Relaxed surfaces of Ir3Co4 (R-3m)

Miller indices refer to the conventional cell with roughly a = 2.6 Å, c = 43.5 Å. A slab's termination, or an adsorbate's site, needn't be the most stable one. Unless it was free, the lattice is the bulk crystal's, which may come from another functional.

A (10-17) slab (40 Co and 30 Ir atoms), relaxed in r2SCAN:
70
Lattice="2.6425 0 0 0 31.0999 0 0 0 22.974" pbc="T T F"
Ir 0 0.269 7.195
Co 1.321 2.574 7.246
Ir 0 4.78 7.177
Ir 0 9.262 7.217
Ir 1.321 15.819 7.195
Co 0 18.124 7.246
Ir 1.321 20.33 7.177
Ir 1.321 24.812 7.217
Co 1.321 7.047 7.267
Co 0 22.596 7.267
Co 1.321 11.564 7.387
Co 0 13.637 7.408
Co 0 27.113 7.387
Co 1.321 29.187 7.408
Ir 1.321 1.057 9.299
Co 0 3.283 9.254
Ir 1.321 5.515 9.317
Co 0 7.746 9.303
Ir 0 16.607 9.299
Co 1.321 18.833 9.254
Ir 0 21.065 9.317
Co 1.321 23.296 9.303
Ir 1.321 9.97 9.358
Co 0 12.262 9.374
Co 1.321 14.335 9.365
Ir 0 25.52 9.358
Co 1.321 27.812 9.374
Co 0 29.885 9.365
Ir 0 1.825 11.456
Co 1.321 4.059 11.464
Ir 0 6.287 11.487
Co 1.321 8.514 11.51
Ir 0 10.748 11.518
Co 1.321 13.032 11.484
Co 0 15.091 11.49
Ir 1.321 17.375 11.456
Co 0 19.609 11.464
Ir 1.321 21.837 11.487
Co 0 24.064 11.51
Ir 1.321 26.298 11.518
Co 0 28.582 11.484
Co 1.321 30.641 11.49
Co 0 0.311 13.6
Ir 1.321 2.603 13.616
Co 0 13.788 13.609
Co 1.321 15.861 13.6
Ir 0 18.153 13.616
Co 1.321 29.338 13.609
Co 0 4.827 13.671
Ir 1.321 7.058 13.657
Co 0 9.291 13.72
Ir 1.321 11.516 13.675
Co 1.321 20.377 13.671
Ir 0 22.608 13.657
Co 1.321 24.841 13.72
Ir 0 27.066 13.675
Co 1.321 1.01 15.587
Co 1.321 14.486 15.566
Co 0 16.56 15.587
Co 0 30.036 15.566
Co 1.321 5.527 15.707
Co 1.321 10 15.728
Co 0 21.077 15.707
Co 0 25.55 15.728
Ir 0 3.311 15.757
Ir 0 7.794 15.797
Ir 0 12.304 15.779
Ir 1.321 18.861 15.757
Ir 1.321 23.343 15.797
Ir 1.321 27.854 15.779

A (0001) slab (8 Co and 6 Ir atoms, net moment 0.1 μB), relaxed in r2SCAN with the first 9 atoms held:
14
Lattice="2.6425 0 0 -1.3212 2.2884 0 0 0 41.3824" pbc="T T F"
Co 0 0 13.324
Ir 0 1.526 15.423
Co 1.321 0.763 17.521
Ir 0 0 19.618
Co 0 1.526 21.764
Co 1.321 0.763 23.685
Ir 0 0 25.831
Co 0 1.526 27.929
Ir 1.321 0.763 30.027
Co 0 0 7.247
Co 0 1.526 9.064
Ir 1.321 0.763 11.226
Co 0 0 32.151
Ir 0 1.526 34.192

A (10-14) slab (40 Co and 30 Ir atoms, net moment 0.7 μB), relaxed in r2SCAN:
70
Lattice="2.6425 0 0 0 29.8394 0 0 0 26.7911" pbc="T T F"
Ir 1.321 26.127 7.283
Co 0 28.255 7.661
Ir 1.321 0.601 7.898
Co 0 2.803 8.285
Ir 1.321 4.985 8.527
Co 0 7.222 9.008
Co 0 22.319 9.072
Co 1.321 24.27 9.207
Co 1.321 9.25 9.29
Ir 0 11.431 9.359
Ir 0 26.455 9.494
Co 1.321 13.693 9.717
Co 1.321 28.669 9.807
Ir 0 15.882 9.948
Ir 0 1.009 10.116
Co 1.321 3.203 10.407
Co 1.321 18.112 10.363
Ir 0 20.281 10.528
Ir 0 5.381 10.748
Co 1.321 7.632 11.078
Co 1.321 22.575 11.052
Co 0 9.67 11.324
Co 0 24.627 11.415
Ir 1.321 11.916 11.553
Ir 1.321 26.886 11.749
Co 0 14.115 11.801
Co 0 29.077 12.038
Ir 1.321 16.295 12.169
Ir 1.321 1.423 12.373
Co 0 18.507 12.497
Co 0 3.628 12.682
Ir 1.321 20.704 12.784
Ir 1.321 5.831 12.997
Co 0 22.995 13.212
Co 0 8.086 13.265
Co 1.321 10.11 13.526
Co 1.321 25.041 13.579
Ir 0 12.365 13.794
Ir 0 27.331 14.007
Co 1.321 14.568 14.109
Co 1.321 29.528 14.294
Ir 0 16.773 14.418
Ir 0 1.901 14.622
Co 1.321 18.958 14.753
Co 1.321 4.081 14.99
Ir 0 21.15 15.042
Ir 0 6.28 15.238
Co 1.321 23.409 15.376
Co 1.321 8.526 15.467
Co 0 10.564 15.713
Co 0 25.46 15.739
Ir 1.321 12.815 16.043
Ir 1.321 27.754 16.263
Co 0 0.083 16.428
Co 0 14.993 16.384
Ir 1.321 17.187 16.675
Ir 1.321 2.314 16.844
Co 0 19.366 16.984
Co 0 4.503 17.074
Ir 1.321 21.58 17.297
Ir 1.321 6.765 17.432
Co 0 8.946 17.501
Co 0 23.766 17.584
Co 1.321 25.716 17.719
Co 1.321 10.974 17.783
Ir 0 13.21 18.264
Co 1.321 15.393 18.506
Ir 0 17.594 18.893
Co 1.321 19.781 19.13
Ir 0 21.908 19.508

A (10-11) slab (40 Co and 30 Ir atoms), relaxed in r2SCAN:
70
Lattice="2.6425 0 0 0 29.2486 0 0 0 25.4225" pbc="T T F"
Ir 0 4.545 7.302
Ir 1.321 19.17 7.301
Co 1.321 12.702 7.664
Co 0 27.327 7.664
Ir 1.321 0.185 8.143
Ir 0 14.81 8.143
Co 1.321 6.537 8.155
Co 0 21.161 8.155
Co 0 2.323 8.733
Co 0 8.497 8.747
Co 1.321 16.947 8.733
Co 1.321 23.121 8.747
Ir 1.321 10.629 9.005
Ir 0 25.254 9.005
Ir 1.321 4.37 9.533
Ir 0 18.994 9.533
Co 0 12.792 9.734
Co 1.321 27.416 9.734
Co 0 6.566 10.22
Co 1.321 21.191 10.22
Ir 0 0.287 10.402
Ir 1.321 14.911 10.402
Co 1.321 8.516 10.83
Co 0 23.14 10.83
Co 1.321 2.389 11.16
Co 0 17.013 11.16
Ir 0 10.725 11.282
Ir 1.321 25.35 11.282
Ir 0 4.508 11.839
Ir 1.321 19.132 11.839
Co 1.321 12.866 12.021
Co 0 27.49 12.021
Co 1.321 6.687 12.446
Co 0 21.311 12.446
Ir 1.321 0.358 12.711
Ir 0 14.982 12.711
Co 0 8.654 12.977
Co 1.321 23.278 12.977
Co 0 2.475 13.401
Co 1.321 17.099 13.401
Ir 1.321 10.832 13.584
Ir 0 25.457 13.584
Ir 1.321 4.615 14.141
Ir 0 19.239 14.141
Co 0 12.952 14.262
Co 1.321 27.576 14.262
Co 0 6.825 14.593
Co 1.321 21.449 14.593
Ir 0 0.429 15.021
Ir 1.321 15.054 15.021
Co 1.321 8.774 15.202
Co 0 23.399 15.202
Co 1.321 2.549 15.689
Co 0 17.173 15.689
Ir 0 10.971 15.89
Ir 1.321 25.595 15.889
Ir 0 4.711 16.417
Ir 1.321 19.336 16.417
Co 1.321 6.843 16.675
Co 1.321 13.018 16.69
Co 0 21.468 16.675
Co 0 27.642 16.69
Ir 1.321 0.531 17.28
Co 0 8.803 17.267
Ir 0 15.155 17.28
Co 1.321 23.428 17.267
Co 0 2.638 17.759
Co 1.321 17.262 17.759
Ir 1.321 10.795 18.121
Ir 0 25.419 18.121

A (20-25) slab (40 Co and 30 Ir atoms, net moment 0.3 μB), relaxed in r2SCAN:
70
Lattice="2.6425 0 0 -1.3212 29.4567 0 0 0 25.5007" pbc="T T F"
Co -0.01 13.145 7.34
Ir 1.312 4.944 7.596
Ir 1.314 15.29 7.664
Co 0.019 23.583 7.666
Ir 1.335 25.733 7.849
Co -0.009 17.444 8.212
Co -0.011 6.993 8.303
Co 0.008 27.921 8.376
Ir 1.308 19.586 8.63
Co 1.315 9 8.743
Ir 0.002 0.603 8.761
Ir 0 11.153 8.825
Co 1.32 2.802 9.169
Co -0.016 21.779 9.202
Co 1.323 13.352 9.391
Co 1.307 23.804 9.682
Ir -0.004 4.914 9.83
Ir -0.008 15.51 9.916
Ir 0.01 26.021 10.082
Co 1.313 7.168 10.351
Co 1.316 17.686 10.37
Co 1.336 28.206 10.522
Co -0.005 9.171 10.81
Ir -0.01 19.827 10.884
Ir 1.328 0.925 10.999
Ir 1.321 11.412 11.091
Co 1.315 22.056 11.398
Co 0.014 3.077 11.613
Co 0 13.6 11.674
Co 0.002 24.066 11.898
Ir 1.329 5.252 12.119
Ir 1.316 15.775 12.195
Ir 1.329 26.298 12.352
Co 0.004 7.473 12.556
Co -0.004 17.931 12.69
Co 0.004 28.477 12.81
Co 1.317 9.477 12.945
Ir 1.313 20.11 13.148
Ir 0.005 1.176 13.305
Ir -0.007 11.698 13.382
Co -0.002 22.341 13.603
Co 1.321 3.35 13.827
Co 1.307 13.873 13.887
Co 1.327 24.351 14.103
Ir 0 5.538 14.409
Ir -0.007 16.026 14.502
Ir 0.01 26.581 14.616
Co 1.326 7.78 14.69
Co 1.306 18.201 14.979
Co 1.326 28.721 15.13
Co 0.008 9.783 15.15
Ir -0.01 20.386 15.419
Ir 1.329 1.44 15.585
Ir 1.325 12.036 15.67
Co 1.335 22.603 15.818
Co -0.001 3.599 16.11
Co 0.002 14.149 16.332
Co 0.016 24.629 16.299
Ir 1.322 5.798 16.676
Ir 1.32 16.348 16.739
Co 0.006 7.951 16.757
Ir 1.335 26.822 16.871
Co -0.008 18.486 17.124
Co 1.332 9.957 17.197
Co 0.009 28.964 17.289
Ir 1.307 20.674 17.652
Ir 0.008 1.661 17.837
Co -0.019 22.824 17.834
Ir 0.009 12.007 17.904
Co 1.332 3.806 18.161

A (01-15) slab (40 Co and 30 Ir atoms, net moment 0.1 μB), relaxed in r2SCAN:
70
Lattice="2.6425 0 0 0 30.1884 0 0 0 25.3909" pbc="T T F"
Ir 1.321 13.912 7.272
Ir 1.321 3.149 7.598
Ir 0 18.236 7.613
Co 1.321 22.224 8.147
Co 0 7.186 8.171
Co 1.321 11.516 8.272
Co 0 15.779 8.335
Co 0 26.584 8.307
Co 1.321 0.67 8.532
Co 0 4.922 8.834
Co 1.321 19.98 8.864
Ir 1.321 9.149 8.983
Ir 0 24.196 8.954
Ir 1.321 28.496 9.267
Ir 0 13.383 9.445
Ir 0 2.492 9.741
Ir 1.321 17.522 9.747
Co 1.321 6.593 10.106
Co 0 21.665 10.1
Co 1.321 26.034 10.284
Co 0 10.97 10.361
Co 0 0.105 10.655
Co 1.321 15.175 10.761
Co 1.321 4.38 11.031
Co 0 19.442 11.022
Ir 0 8.564 11.199
Ir 1.321 23.635 11.174
Ir 0 27.894 11.485
Ir 1.321 12.772 11.669
Ir 1.321 1.921 11.966
Ir 0 17.022 11.986
Co 0 6.064 12.223
Co 1.321 21.139 12.205
Co 0 25.461 12.484
Co 1.321 10.368 12.551
Co 1.321 29.711 12.84
Co 0 14.617 12.907
Co 0 3.826 13.168
Co 1.321 18.939 13.186
Ir 1.321 7.969 13.425
Ir 0 23.056 13.405
Ir 1.321 27.306 13.722
Ir 0 12.185 13.906
Ir 0 1.326 14.192
Ir 1.321 16.443 14.217
Co 1.321 5.51 14.36
Co 0 20.636 14.368
Co 1.321 24.903 14.63
Co 0 9.785 14.735
Co 0 29.108 15.03
Co 1.321 14.045 15.106
Co 1.321 3.297 15.284
Co 0 18.413 15.291
Ir 0 7.398 15.65
Ir 1.321 22.556 15.644
Ir 0 26.695 15.946
Ir 1.321 11.583 16.124
Ir 1.321 0.741 16.408
Ir 0 15.882 16.437
Co 1.321 20.099 16.527
Co 0 4.968 16.556
Co 1.321 9.22 16.859
Co 0 13.494 17.084
Co 0 24.299 17.056
Co 1.321 28.562 17.119
Co 0 2.704 17.22
Co 1.321 17.855 17.244
Ir 1.321 6.741 17.793
Ir 0 21.842 17.778
Ir 1.321 26.166 18.119

A (01-12) slab (40 Co and 30 Ir atoms, net moment 0.2 μB), relaxed in r2SCAN:
70
Lattice="2.6425 0 0 0 29.3677 0 0 0 25.7003" pbc="T T F"
Ir 1.321 14.575 7.294
Ir 0 10.228 7.592
Ir 0 24.948 7.574
Co 1.321 6.174 8.199
Co 1.321 20.8 8.202
Co 0 1.816 8.349
Co 0 16.457 8.293
Co 1.321 12.201 8.435
Co 1.321 26.873 8.556
Co 0 7.986 8.908
Co 0 22.621 8.887
Ir 1.321 3.847 9.033
Ir 1.321 18.477 9.074
Ir 0 28.896 9.33
Ir 0 14.155 9.491
Ir 1.321 9.997 9.823
Ir 1.321 24.621 9.781
Co 0 5.844 10.193
Co 0 20.497 10.196
Co 1.321 1.523 10.395
Co 1.321 16.186 10.47
Co 0 26.632 10.745
Co 0 11.971 10.854
Co 1.321 7.68 11.131
Co 1.321 22.342 11.116
Ir 0 3.548 11.312
Ir 0 18.211 11.342
Ir 1.321 28.66 11.607
Ir 1.321 13.981 11.789
Ir 0 9.729 12.102
Ir 0 24.408 12.067
Co 1.321 5.592 12.365
Co 1.321 20.271 12.386
Co 0 1.284 12.646
Co 0 15.972 12.718
Co 1.321 26.415 12.982
Co 1.321 11.735 13.054
Co 0 7.428 13.335
Co 0 22.116 13.314
Ir 1.321 3.291 13.598
Ir 1.321 17.979 13.633
Ir 0 28.407 13.912
Ir 0 13.727 14.093
Ir 1.321 9.471 14.388
Ir 1.321 24.176 14.359
Co 0 5.339 14.569
Co 0 20.045 14.584
Co 1.321 1.048 14.847
Co 1.321 15.755 14.956
Co 0 26.201 15.23
Co 0 11.497 15.305
Co 1.321 7.175 15.507
Co 1.321 21.891 15.504
Ir 0 3.022 15.877
Ir 0 17.766 15.919
Ir 1.321 28.233 16.21
Ir 1.321 13.491 16.371
Ir 0 23.91 16.626
Ir 0 9.173 16.668
Co 1.321 5.034 16.793
Co 1.321 19.766 16.813
Co 0 15.514 17.144
Co 0 0.818 17.266
Co 1.321 11.203 17.351
Co 1.321 25.93 17.407
Co 0 6.845 17.502
Co 0 21.587 17.498
Ir 1.321 2.792 18.109
Ir 1.321 17.439 18.126
Ir 0 27.812 18.406

A (02-27) slab (40 Co and 30 Ir atoms, net moment 0.3 μB), relaxed in r2SCAN:
70
Lattice="2.6425 0 0 1.3212 29.6928 0 0 0 24.4799" pbc="T T F"
Ir 2.645 10.812 7.289
Ir 1.333 15.075 7.282
Ir 2.65 19.366 7.311
Co 2.643 2.374 7.391
Co 2.631 27.74 7.366
Co 1.285 23.38 7.527
Co 1.313 6.728 7.576
Ir 2.631 0.021 8.189
Ir 1.333 4.344 8.23
Ir 2.615 25.408 8.193
Co 1.325 12.714 8.297
Co 2.657 16.972 8.255
Co 2.639 8.479 8.423
Co 1.34 21.201 8.425
Co 1.3 1.924 9.423
Co 1.333 27.34 9.387
Co 2.644 6.248 9.542
Ir 1.322 10.409 9.497
Ir 2.654 14.614 9.477
Ir 1.331 18.826 9.495
Co 2.655 22.976 9.532
Ir 1.305 25.02 10.449
Ir 2.632 29.29 10.448
Ir 2.645 3.871 10.477
Co 1.324 8.006 10.623
Co 1.335 16.541 10.644
Co 2.647 20.834 10.623
Co 2.649 12.317 10.653
Co 2.639 1.501 11.632
Co 2.634 26.939 11.615
Co 1.316 5.824 11.691
Ir 2.642 9.982 11.746
Co 1.319 22.617 11.668
Ir 1.331 14.24 11.756
Ir 2.659 18.476 11.757
Ir 1.322 3.424 12.734
Ir 2.626 24.623 12.723
Ir 1.312 28.858 12.724
Co 2.647 7.582 12.789
Co 1.324 11.905 12.847
Co 1.323 20.482 12.812
Co 2.651 16.159 12.865
Co 1.315 1.089 13.827
Co 1.308 26.557 13.836
Co 2.64 5.4 13.857
Co 2.638 22.265 13.857
Ir 1.319 9.535 14.003
Ir 2.653 13.809 14.031
Ir 1.338 18.079 14.031
Co 1.319 7.158 14.938
Co 2.63 20.123 14.948
Ir 2.641 2.997 14.983
Ir 1.312 24.272 14.984
Ir 2.631 28.485 15.003
Co 2.664 11.482 15.057
Co 1.31 15.759 15.093
Co 1.325 4.927 16.056
Co 1.303 21.898 16.055
Co 2.638 0.692 16.183
Co 2.628 26.127 16.224
Ir 2.631 9.062 16.25
Ir 1.333 13.385 16.291
Ir 2.67 17.691 16.287
Co 2.65 6.678 16.904
Co 1.357 19.719 16.953
Co 1.32 11.032 17.089
Co 2.654 15.359 17.114
Ir 1.318 2.594 17.191
Ir 2.635 23.733 17.169
Ir 1.31 28.024 17.197

A (0 2 -2 19) slab (40 Co and 30 Ir atoms, net moment 1 μB), relaxed in r2SCAN:
70
Lattice="2.6425 0 0 1.3212 32.6069 0 0 0 24.4126" pbc="T T F"
Co 1.321 1.479 7.361
Ir 2.642 10.581 7.529
Ir 2.642 31.607 7.582
Co 1.321 22.388 7.674
Ir 1.321 19.929 7.811
Co 2.642 8.007 8.126
Co 2.642 28.936 8.087
Co 1.321 17.257 8.284
Ir 2.642 26.482 8.458
Co 2.642 5.618 8.57
Ir 1.321 14.803 8.644
Ir 2.642 3.144 8.705
Co 1.321 12.178 8.989
Co 2.642 23.831 9
Co 2.642 0.471 9.16
Co 2.642 21.39 9.448
Ir 1.321 9.664 9.566
Ir 1.321 30.541 9.569
Ir 2.642 18.844 9.791
Co 1.321 7.049 10.029
Co 1.321 27.974 10.037
Co 2.642 16.246 10.251
Co 1.321 4.641 10.464
Ir 1.321 25.453 10.462
Ir 2.642 13.705 10.62
Ir 1.321 2.084 10.731
Co 1.321 22.833 10.994
Co 2.642 11.176 11.216
Co 2.642 32.082 11.216
Co 1.321 20.434 11.458
Ir 2.642 8.648 11.636
Ir 2.642 29.531 11.665
Ir 1.321 17.835 11.869
Co 2.642 6.048 12.013
Co 2.642 27.008 12.157
Co 1.321 15.291 12.256
Co 2.642 3.643 12.399
Ir 2.642 24.464 12.543
Ir 1.321 12.768 12.748
Ir 2.642 1.044 12.777
Co 2.642 21.865 12.955
Co 1.321 10.217 13.196
Co 1.321 31.123 13.196
Co 2.642 19.466 13.419
Ir 1.321 7.608 13.681
Ir 1.321 28.594 13.793
Co 1.321 5.051 13.948
Ir 2.642 16.846 13.951
Co 1.321 26.053 14.161
Co 1.321 2.643 14.384
Co 2.642 14.324 14.375
Ir 1.321 23.454 14.621
Ir 1.321 0.027 14.847
Ir 2.642 11.758 14.843
Co 1.321 20.909 14.964
Co 2.642 9.221 15.253
Co 1.321 18.468 15.412
Co 2.642 30.121 15.423
Ir 2.642 6.547 15.708
Co 2.642 4.074 15.843
Ir 2.642 27.496 15.768
Ir 1.321 15.817 15.955
Co 2.642 25.042 16.129
Co 2.642 1.685 16.286
Co 1.321 13.363 16.325
Ir 2.642 22.37 16.602
Co 2.642 19.911 16.738
Ir 1.321 10.692 16.831
Ir 1.321 31.718 16.883
Co 1.321 8.212 17.052

A (01-18) slab (40 Co and 30 Ir atoms), relaxed in r2SCAN:
70
Lattice="2.6425 0 0 0 31.6562 0 0 0 24.5935" pbc="T T F"
Ir 0 14.204 7.242
Ir 0 30.032 7.242
Co 1.321 5.116 7.698
Co 1.321 20.944 7.698
Co 0 11.667 8.003
Co 0 27.495 8.003
Ir 1.321 2.661 8.073
Ir 1.321 18.489 8.073
Co 1.321 0.052 8.609
Co 0 9.319 8.62
Co 1.321 15.88 8.609
Co 0 25.147 8.62
Ir 0 6.865 8.921
Ir 0 22.693 8.921
Ir 1.321 13.414 9.332
Ir 1.321 29.242 9.332
Co 0 4.216 9.56
Co 0 20.044 9.56
Co 1.321 10.846 9.975
Co 1.321 26.674 9.975
Ir 0 1.698 10.119
Ir 0 17.527 10.119
Co 1.321 8.476 10.575
Co 1.321 24.304 10.575
Co 0 15.034 10.869
Co 0 30.862 10.869
Ir 1.321 5.941 11.013
Ir 1.321 21.769 11.013
Ir 0 12.551 11.471
Ir 0 28.379 11.471
Co 1.321 3.37 11.66
Co 1.321 19.198 11.66
Co 0 9.985 12.024
Co 0 25.813 12.024
Ir 1.321 0.882 12.297
Ir 1.321 16.71 12.297
Co 0 7.608 12.57
Co 0 23.436 12.57
Co 1.321 14.223 12.933
Co 1.321 30.051 12.933
Ir 0 5.042 13.123
Ir 0 20.87 13.123
Ir 1.321 11.652 13.581
Ir 1.321 27.48 13.581
Co 0 2.559 13.725
Co 0 18.387 13.725
Co 1.321 9.117 14.018
Co 1.321 24.945 14.018
Ir 0 0.066 14.475
Ir 0 15.894 14.475
Co 1.321 6.746 14.619
Co 1.321 22.574 14.619
Co 0 13.377 15.033
Co 0 29.205 15.033
Ir 1.321 4.179 15.262
Ir 1.321 20.007 15.262
Ir 0 10.727 15.672
Ir 0 26.555 15.672
Co 1.321 1.712 15.985
Co 0 8.274 15.974
Co 1.321 17.54 15.985
Co 0 24.102 15.974
Ir 1.321 14.931 16.52
Ir 1.321 30.76 16.52
Co 0 5.925 16.59
Co 0 21.753 16.59
Co 1.321 12.476 16.896
Co 1.321 28.305 16.896
Ir 0 3.388 17.352
Ir 0 19.216 17.352

A (02-21) slab (40 Co and 30 Ir atoms, net moment 0.8 μB), relaxed in r2SCAN:
70
Lattice="2.6425 0 0 -1.3212 29.2187 0 0 0 25.5961" pbc="T T F"
Ir -0.003 25.125 7.271
Co 1.335 2.165 7.552
Ir 1.33 14.754 7.73
Co 1.302 8.244 7.811
Co 1.32 27.115 8.112
Ir 0.006 4.232 8.197
Co 1.318 21.031 8.195
Ir -0.021 10.332 8.299
Co 0.006 16.696 8.598
Co -0.003 22.897 8.748
Ir -0.001 29.191 8.732
Co 1.348 12.453 9.034
Co 1.329 6.283 9.098
Ir 1.326 18.768 9.224
Ir 1.318 24.958 9.496
Co 0.024 2.053 9.609
Co 0.009 8.213 9.862
Ir 0.007 14.484 9.948
Co 0 20.865 10.204
Co -0.004 27.037 10.312
Ir 1.33 4.1 10.466
Ir 1.311 10.361 10.551
Co 1.33 16.579 10.788
Co 1.32 22.776 10.992
Ir 1.318 29.124 11.018
Co 0.01 6.215 11.293
Co -0.023 12.395 11.442
Ir 0.005 18.662 11.504
Ir -0.003 24.909 11.791
Co 1.31 1.962 11.925
Co 1.316 8.121 12.074
Ir 1.321 14.462 12.254
Co 1.322 20.795 12.401
Co 1.323 26.98 12.558
Ir 0.009 4.036 12.748
Ir -0.009 10.245 12.848
Co -0.002 16.52 13.038
Co -0.001 22.705 13.196
Ir 0.001 29.037 13.342
Co 1.327 6.16 13.522
Co 1.332 12.319 13.671
Ir 1.324 18.591 13.805
Ir 1.317 24.837 14.092
Co 0.023 1.886 14.154
Co -0.01 8.066 14.303
Ir 0.004 14.376 14.578
Co 0.001 20.724 14.605
Co -0.009 26.921 14.808
Ir 1.332 3.92 15.045
Ir 1.312 10.18 15.13
Co 1.325 16.462 15.284
Co 1.321 22.634 15.392
Ir 1.315 29.015 15.648
Co -0.009 6.068 15.734
Co -0.024 12.228 15.987
Ir 0.003 18.542 16.1
Ir -0.005 24.731 16.373
Co 1.314 7.998 16.498
Co 1.294 1.828 16.562
Co 1.324 20.602 16.848
Ir 1.322 14.308 16.864
Co 1.316 26.803 16.998
Ir 0.021 3.948 17.298
Ir -0.006 10.049 17.399
Co 0.003 22.469 17.401
Co 0.001 16.385 17.484
Co 1.341 6.037 17.785
Ir -0.008 28.746 17.867
Co 1.308 12.116 18.045
Ir 1.324 18.375 18.325

A (01-12) slab (40 Co and 30 Ir atoms), relaxed in r2SCAN:
70
Lattice="2.6425 0 0 0 29.3677 0 0 0 25.3776" pbc="T T F"
Co 0 12.931 7.371
Co 0 27.615 7.371
Ir 0 4.59 7.915
Co 1.321 8.623 7.874
Ir 0 19.274 7.915
Co 1.321 23.307 7.874
Ir 1.321 0.258 8.146
Ir 1.321 14.942 8.146
Ir 0 10.691 8.397
Ir 0 25.375 8.397
Co 1.321 6.499 8.903
Co 1.321 21.183 8.903
Co 0 2.275 9.047
Co 0 16.959 9.047
Co 1.321 12.713 9.433
Co 1.321 27.397 9.433
Co 0 8.342 9.888
Co 0 23.026 9.888
Ir 1.321 4.207 10.133
Ir 1.321 18.89 10.133
Ir 0 0.026 10.399
Ir 0 14.71 10.399
Ir 1.321 10.447 10.669
Ir 1.321 25.131 10.669
Co 0 6.284 11.125
Co 0 20.968 11.125
Co 1.321 2.005 11.431
Co 1.321 16.689 11.431
Co 0 12.447 11.711
Co 0 27.131 11.711
Co 1.321 8.134 12.048
Co 1.321 22.818 12.048
Ir 0 4 12.415
Ir 0 18.684 12.415
Ir 1.321 14.446 12.689
Ir 1.321 29.13 12.689
Ir 0 10.208 12.963
Ir 0 24.892 12.963
Co 1.321 6.075 13.33
Co 1.321 20.758 13.33
Co 0 1.762 13.667
Co 0 16.446 13.667
Co 1.321 12.204 13.946
Co 1.321 26.887 13.946
Co 0 7.924 14.253
Co 0 22.608 14.253
Ir 1.321 3.761 14.708
Ir 1.321 18.445 14.708
Ir 0 14.182 14.979
Ir 0 28.866 14.979
Ir 1.321 10.002 15.245
Ir 1.321 24.686 15.245
Co 0 5.866 15.49
Co 0 20.55 15.49
Co 1.321 1.496 15.944
Co 1.321 16.179 15.944
Co 0 11.933 16.331
Co 0 26.617 16.331
Co 1.321 7.709 16.475
Co 1.321 22.393 16.475
Ir 0 3.517 16.98
Ir 0 18.201 16.98
Ir 1.321 13.951 17.232
Ir 1.321 28.634 17.232
Co 1.321 5.585 17.504
Ir 0 9.618 17.463
Co 1.321 20.269 17.504
Ir 0 24.302 17.463
Co 0 1.277 18.007
Co 0 15.961 18.007

A (0 2 -2 13) slab (40 Co and 30 Ir atoms, net moment 0.7 μB), relaxed in r2SCAN:
70
Lattice="2.6425 0 0 1.3212 30.8462 0 0 0 24.9853" pbc="T T F"
Ir 1.305 7.184 7.289
Co 2.647 0.414 7.518
Ir 1.327 17.951 7.696
Co 2.636 24.705 7.819
Co 1.306 4.646 8.05
Co 2.678 11.165 8.124
Ir 1.315 28.853 8.092
Ir 2.644 22.292 8.283
Co 1.32 15.479 8.511
Ir 1.316 2.241 8.621
Co 2.62 8.867 8.645
Co 2.648 19.738 8.898
Co 1.318 26.279 8.987
Ir 1.352 13.071 9.069
Ir 2.628 6.38 9.382
Co 2.631 30.531 9.462
Co 1.32 23.928 9.717
Ir 2.647 17.253 9.817
Co 1.311 10.453 10.03
Co 2.637 3.934 10.139
Ir 2.636 28.078 10.213
Ir 1.325 21.426 10.374
Co 2.652 14.798 10.568
Ir 2.633 1.48 10.79
Co 1.311 8.179 10.795
Co 2.639 25.55 11.067
Ir 2.661 12.347 11.244
Co 1.327 18.969 11.234
Ir 1.31 5.66 11.562
Co 1.316 29.833 11.659
Co 2.644 23.244 11.827
Ir 1.328 16.514 11.999
Co 2.644 9.781 12.094
Co 1.308 3.204 12.264
Ir 1.317 27.369 12.414
Ir 2.646 20.739 12.571
Co 1.334 14.059 12.722
Co 2.641 7.482 12.892
Ir 1.315 0.748 12.986
Co 1.319 24.864 13.159
Co 2.648 18.275 13.326
Ir 1.333 11.603 13.424
Ir 2.624 4.915 13.742
Co 2.637 29.139 13.751
Co 1.325 22.559 13.918
Co 1.331 9.083 14.19
Ir 2.652 15.782 14.196
Co 2.633 2.465 14.418
Ir 2.638 26.683 14.611
Co 2.648 13.328 14.847
Ir 1.327 20.03 14.772
Co 1.332 6.81 14.956
Ir 2.638 0.009 15.168
Co 2.644 24.18 15.268
Co 1.333 17.577 15.523
Ir 2.657 10.882 15.604
Ir 1.291 4.191 15.917
Co 2.646 21.83 15.999
Co 1.315 28.37 16.087
Co 2.665 8.395 16.34
Ir 1.327 15.022 16.365
Co 1.323 1.783 16.475
Ir 1.319 25.817 16.702
Co 2.607 6.098 16.861
Co 1.337 12.616 16.936
Ir 2.648 19.256 16.894
Co 1.328 23.404 17.166
Ir 2.637 30.157 17.29
Co 2.638 16.848 17.467
Ir 1.338 10.079 17.696
